Relaxed structures: F-43m AlP(110) on P63/m Ba4Ta2O9(0001)

6 cells of AlP(110) on 4 of Ba4Ta2O9(0001), with [001] along [1-100]; the film is strained by +4.7% and −3.8% in the plane and +0.7% along its normal. The learned potential PET-MAD placed the film on the substrate, for up to three pairs of terminations. DFT then relaxed up to 6 Å on each side of the interface, with the rest of the substrate held and the rest of the film rigid, and the same atoms of each slab alone.

The interface (60 Al, 48 Ba, 108 O, 60 P and 24 Ta atoms), relaxed in r2SCAN+rVV10:
300
Lattice="0 10.5126 0 -12.1389 0 0 0 0 57.6" pbc="T T F"
Ba -12.103 10.47 6.991
Ba -6.033 10.47 6.991
O -10.125 10.033 8.307
O -4.056 10.033 8.307
O -6.428 1.758 8.476
O -0.359 1.758 8.476
O -10.588 4.026 8.527
O -4.518 4.026 8.527
O -9.532 7.179 8.503
O -3.463 7.179 8.503
O -7.34 9.132 8.469
O -1.27 9.132 8.469
O -7.381 4.54 8.558
O -1.312 4.54 8.558
Ba -12.097 6.808 8.822
Ba -6.027 6.808 8.822
Ba -9.107 1.915 8.949
Ba -3.038 1.915 8.949
Ta -6.088 3.471 9.332
Ta -0.018 3.471 9.332
Ta -9.051 8.76 9.311
Ta -2.981 8.76 9.311
Ba -9.096 5.264 10.649
Ba -3.027 5.264 10.649
O -10.964 2.469 10.84
O -4.894 2.469 10.84
O -11.881 5 10.812
O -5.811 5 10.812
O -7.924 7.766 10.806
O -1.855 7.766 10.806
O -10.537 8.309 10.775
O -4.467 8.309 10.775
O -8.789 10.291 10.81
O -2.719 10.291 10.81
Ba -6.073 0.001 10.906
Ba -0.004 0.001 10.906
O -7.531 2.931 10.853
O -1.462 2.931 10.853
Ta -6.069 3.504 12.302
Ta 0 3.504 12.302
Ta -9.104 8.761 12.302
Ta -3.035 8.761 12.302
Ba -9.104 1.752 12.75
Ba -3.035 1.752 12.75
Ba -6.069 7.008 12.75
Ba 0 7.008 12.75
O -6.485 1.862 13.147
O -0.415 1.862 13.147
O -10.509 3.966 13.147
O -4.439 3.966 13.147
O -7.284 4.685 13.147
O -1.214 4.685 13.147
O -9.52 7.118 13.147
O -3.45 7.118 13.147
O -7.474 9.222 13.147
O -1.405 9.222 13.147
O -10.319 9.941 13.147
O -4.249 9.941 13.147
Ba -6.069 0 14.921
Ba 0 0 14.921
Ba -9.104 5.256 14.921
Ba -3.035 5.256 14.921
O -7.89 0.571 16.695
O -1.82 0.571 16.695
O -10.734 1.291 16.695
O -4.665 1.291 16.695
O -8.689 3.394 16.695
O -2.619 3.394 16.695
O -10.924 5.827 16.695
O -4.855 5.827 16.695
O -7.699 6.547 16.695
O -1.63 6.547 16.695
O -11.723 8.651 16.695
O -5.654 8.651 16.695
Ba -6.069 3.504 17.091
Ba 0 3.504 17.091
Ba -9.104 8.761 17.091
Ba -3.035 8.761 17.091
Ta -9.104 1.752 17.539
Ta -3.035 1.752 17.539
Ta -6.069 7.008 17.539
Ta 0 7.008 17.539
Ba -6.069 0 19.025
Ba 0 0 19.025
O -9.394 0.235 19.025
O -3.325 0.235 19.025
O -7.645 2.26 19.025
O -1.576 2.26 19.025
O -10.273 2.762 19.025
O -4.204 2.762 19.025
Ba -9.104 5.256 19.025
Ba -3.035 5.256 19.025
O -6.359 5.491 19.025
O -0.29 5.491 19.025
O -10.68 7.516 19.025
O -4.61 7.516 19.025
O -7.239 8.018 19.025
O -1.169 8.018 19.025
Ta -9.104 1.752 20.511
Ta -3.035 1.752 20.511
Ta -6.069 7.008 20.511
Ta 0 7.008 20.511
Ba -6.069 3.504 20.959
Ba 0 3.504 20.959
Ba -9.104 8.761 20.959
Ba -3.035 8.761 20.959
O -7.89 0.571 21.355
O -1.82 0.571 21.355
O -10.734 1.291 21.355
O -4.665 1.291 21.355
O -8.689 3.394 21.355
O -2.619 3.394 21.355
O -10.924 5.827 21.355
O -4.855 5.827 21.355
O -7.699 6.547 21.355
O -1.63 6.547 21.355
O -11.723 8.651 21.355
O -5.654 8.651 21.355
Ba -6.069 0 23.129
Ba 0 0 23.129
Ba -9.104 5.256 23.129
Ba -3.035 5.256 23.129
O -6.485 1.862 24.903
O -0.415 1.862 24.903
O -10.509 3.966 24.903
O -4.439 3.966 24.903
O -7.284 4.685 24.903
O -1.214 4.685 24.903
O -9.52 7.118 24.903
O -3.45 7.118 24.903
O -7.474 9.222 24.903
O -1.405 9.222 24.903
O -10.319 9.941 24.903
O -4.249 9.941 24.903
Ba -9.104 1.752 25.3
Ba -3.035 1.752 25.3
Ba -6.069 7.008 25.3
Ba 0 7.008 25.3
Ta -6.066 3.514 25.735
Ta 0.001 3.496 25.745
Ta -3.039 8.738 25.754
Ta -9.109 8.755 25.758
Ba -6.06 0.032 27.115
O -4.883 2.436 27.156
O -10.917 2.502 27.206
O -7.519 2.975 27.198
O -1.439 2.951 27.217
O -11.866 5 27.223
O -5.748 4.976 27.2
Ba -9.11 5.184 27.161
Ba -2.991 5.161 27.19
O -1.858 7.723 27.172
O -10.495 8.208 27.229
O -7.817 7.808 27.262
O -4.481 8.295 27.28
O -8.765 10.208 27.348
O -2.835 10.246 27.407
Ba -12.098 10.477 27.39
Ta -6.026 3.317 28.67
Ta -12.136 3.418 28.707
Ta -2.863 8.673 28.734
Ta -9.105 8.658 28.758
Ba -6.003 6.912 29.031
Ba -9.149 1.603 29.226
Ba -12.07 6.883 29.232
O -9.436 6.884 29.321
Ba -2.932 1.604 29.378
O -6.452 1.66 29.367
O -0.297 1.753 29.444
O -3.311 6.931 29.359
O -1.195 9.078 29.364
O -4.362 3.81 29.457
O -10.526 3.975 29.575
O -1.258 4.536 29.586
O -7.176 4.558 29.555
O -10.368 9.709 29.563
O -7.685 8.997 30.182
O -3.711 9.553 30.362
Ba -8.963 5.169 31.056
Ba -3.162 5.213 31.09
Al -7.562 8.769 31.938
Al -3.618 8.898 32.001
P -5.555 7.489 32.283
P -1.499 7.65 32.339
P -5.436 2.192 32.365
P -1.522 2.229 32.423
P -9.525 2.204 32.46
P -9.646 7.752 32.542
Al -11.672 8.747 32.778
Al -11.609 3.23 32.923
Al -7.418 3.073 33.153
Al -3.52 3.011 33.375
P -7.518 10.145 34.181
P -3.509 10.158 34.221
Al -5.54 6.377 34.329
Al -1.47 6.395 34.342
Al -9.498 0.933 34.424
Al -5.52 0.915 34.362
Al -1.528 0.967 34.41
P -11.588 5.047 34.39
P -7.55 5.033 34.42
Al -9.579 6.4 34.433
P -3.5 5.058 34.491
P -11.605 10.316 34.477
P -5.516 2.337 36.324
P -9.552 2.36 36.344
P -1.488 2.368 36.349
P -5.514 7.643 36.343
Al -3.498 8.944 36.291
Al -7.514 8.961 36.277
Al -11.586 3.663 36.358
Al -7.533 3.661 36.387
Al -3.505 3.663 36.422
P -1.474 7.642 36.359
P -9.545 7.669 36.401
Al -11.591 8.911 36.385
Al -9.562 1.044 38.302
Al -5.515 1.044 38.302
Al -1.469 1.044 38.302
P -11.585 5.017 38.302
P -7.538 5.017 38.302
P -3.492 5.017 38.302
Al -9.562 6.301 38.302
Al -5.515 6.301 38.302
Al -1.469 6.301 38.302
P -11.585 10.273 38.302
P -7.538 10.273 38.302
P -3.492 10.273 38.302
P -9.562 2.389 40.247
P -5.515 2.389 40.247
P -1.469 2.389 40.247
Al -11.585 3.673 40.247
Al -7.538 3.673 40.247
Al -3.492 3.673 40.247
P -9.562 7.645 40.247
P -5.515 7.645 40.247
P -1.469 7.645 40.247
Al -11.585 8.929 40.247
Al -7.538 8.929 40.247
Al -3.492 8.929 40.247
Al -9.562 1.044 42.192
Al -5.515 1.044 42.192
Al -1.469 1.044 42.192
P -11.585 5.017 42.192
P -7.538 5.017 42.192
P -3.492 5.017 42.192
Al -9.562 6.301 42.192
Al -5.515 6.301 42.192
Al -1.469 6.301 42.192
P -11.585 10.273 42.192
P -7.538 10.273 42.192
P -3.492 10.273 42.192
P -9.562 2.389 44.137
P -5.515 2.389 44.137
P -1.469 2.389 44.137
Al -11.585 3.673 44.137
Al -7.538 3.673 44.137
Al -3.492 3.673 44.137
P -9.562 7.645 44.137
P -5.515 7.645 44.137
P -1.469 7.645 44.137
Al -11.585 8.929 44.137
Al -7.538 8.929 44.137
Al -3.492 8.929 44.137
Al -9.561 1.029 46.058
Al -5.515 1.029 46.058
Al -1.469 1.029 46.058
P -11.585 4.992 46.096
P -7.539 4.992 46.096
P -3.493 4.992 46.096
Al -9.561 6.286 46.058
Al -5.515 6.286 46.058
Al -1.469 6.286 46.058
P -11.585 10.249 46.096
P -7.539 10.249 46.096
P -3.493 10.249 46.096
P -9.564 2.39 48.01
P -5.518 2.39 48.01
P -1.471 2.39 48.01
P -9.564 7.647 48.01
P -5.518 7.647 48.01
P -1.471 7.647 48.01
Al -11.586 3.675 48.098
Al -7.54 3.675 48.098
Al -3.493 3.675 48.098
Al -11.586 8.931 48.098
Al -7.54 8.931 48.098
Al -3.493 8.931 48.098
Al -9.565 0.65 49.559
Al -5.518 0.65 49.559
Al -1.472 0.65 49.559
Al -9.565 5.906 49.559
Al -5.518 5.906 49.559
Al -1.472 5.906 49.559
P -11.588 4.865 50.133
P -7.542 4.865 50.133
P -3.495 4.865 50.133
P -11.588 10.121 50.133
P -7.542 10.121 50.133
P -3.495 10.121 50.133

The strained slab of F-43m AlP(110) alone (60 Al and 60 P atoms), relaxed in r2SCAN+rVV10:
120
Lattice="0 10.5126 0 -12.1389 0 0 0 0 32" pbc="T T F"
P -9.243 2.283 7.087
P -5.197 2.283 7.086
P -1.151 2.284 7.087
P -9.243 7.539 7.086
P -5.196 7.539 7.086
P -1.151 7.539 7.086
Al -11.265 3.325 7.66
Al -7.219 3.325 7.66
Al -3.173 3.325 7.66
Al -11.266 8.582 7.661
Al -7.219 8.581 7.661
Al -3.173 8.582 7.66
Al -9.238 1.093 9.122
Al -5.192 1.093 9.122
Al -1.145 1.093 9.122
Al -9.238 6.35 9.121
Al -5.191 6.349 9.122
Al -1.145 6.35 9.122
P -11.262 5.065 9.209
P -7.216 5.066 9.209
P -3.169 5.065 9.21
P -11.262 10.322 9.21
P -7.216 10.322 9.21
P -3.169 10.322 9.21
P -9.238 2.412 11.124
P -5.192 2.411 11.124
P -1.145 2.412 11.124
P -9.238 7.668 11.124
P -5.191 7.668 11.124
P -1.145 7.668 11.124
Al -11.26 3.705 11.162
Al -7.214 3.705 11.162
Al -3.168 3.705 11.162
Al -11.26 8.961 11.162
Al -7.214 8.961 11.162
Al -3.167 8.962 11.162
Al -9.238 1.092 13.083
Al -5.192 1.092 13.083
Al -1.145 1.092 13.083
P -11.261 5.065 13.083
P -7.215 5.065 13.083
P -3.169 5.065 13.083
Al -9.238 6.349 13.083
Al -5.192 6.349 13.083
Al -1.145 6.349 13.083
P -11.261 10.321 13.083
P -7.215 10.321 13.083
P -3.169 10.321 13.083
P -9.238 2.436 15.028
P -5.192 2.436 15.028
P -1.145 2.436 15.028
Al -11.261 3.721 15.028
Al -7.215 3.721 15.028
Al -3.169 3.721 15.028
P -9.238 7.693 15.028
P -5.192 7.693 15.028
P -1.145 7.693 15.028
Al -11.261 8.977 15.028
Al -7.215 8.977 15.028
Al -3.169 8.977 15.028
Al -9.238 1.092 16.973
Al -5.192 1.092 16.973
Al -1.145 1.092 16.973
P -11.261 5.065 16.973
P -7.215 5.065 16.973
P -3.169 5.065 16.973
Al -9.238 6.349 16.973
Al -5.192 6.349 16.973
Al -1.145 6.349 16.973
P -11.261 10.321 16.973
P -7.215 10.321 16.973
P -3.169 10.321 16.973
P -9.238 2.436 18.918
P -5.192 2.436 18.918
P -1.145 2.436 18.918
Al -11.261 3.721 18.918
Al -7.215 3.721 18.918
Al -3.169 3.721 18.918
P -9.238 7.693 18.918
P -5.192 7.693 18.918
P -1.145 7.693 18.918
Al -11.261 8.977 18.918
Al -7.215 8.977 18.918
Al -3.169 8.977 18.918
Al -9.238 1.077 20.839
Al -5.191 1.077 20.839
Al -1.145 1.077 20.839
Al -9.238 6.334 20.839
Al -5.191 6.334 20.839
Al -1.145 6.334 20.839
P -11.262 5.04 20.877
P -7.216 5.04 20.877
P -3.169 5.04 20.877
P -11.262 10.297 20.877
P -7.216 10.297 20.877
P -3.169 10.297 20.877
P -9.24 2.438 22.79
P -5.194 2.438 22.79
P -1.148 2.438 22.79
P -9.24 7.695 22.79
P -5.194 7.695 22.79
P -1.148 7.695 22.79
Al -11.262 3.723 22.879
Al -7.216 3.723 22.879
Al -3.17 3.723 22.879
Al -11.262 8.979 22.879
Al -7.216 8.979 22.879
Al -3.17 8.979 22.879
Al -9.241 0.698 24.34
Al -5.195 0.698 24.34
Al -1.148 0.698 24.34
Al -9.241 5.954 24.34
Al -5.195 5.954 24.34
Al -1.148 5.954 24.34
P -11.264 4.913 24.914
P -7.218 4.913 24.914
P -3.172 4.913 24.914
P -11.264 10.169 24.914
P -7.218 10.169 24.914
P -3.172 10.169 24.914
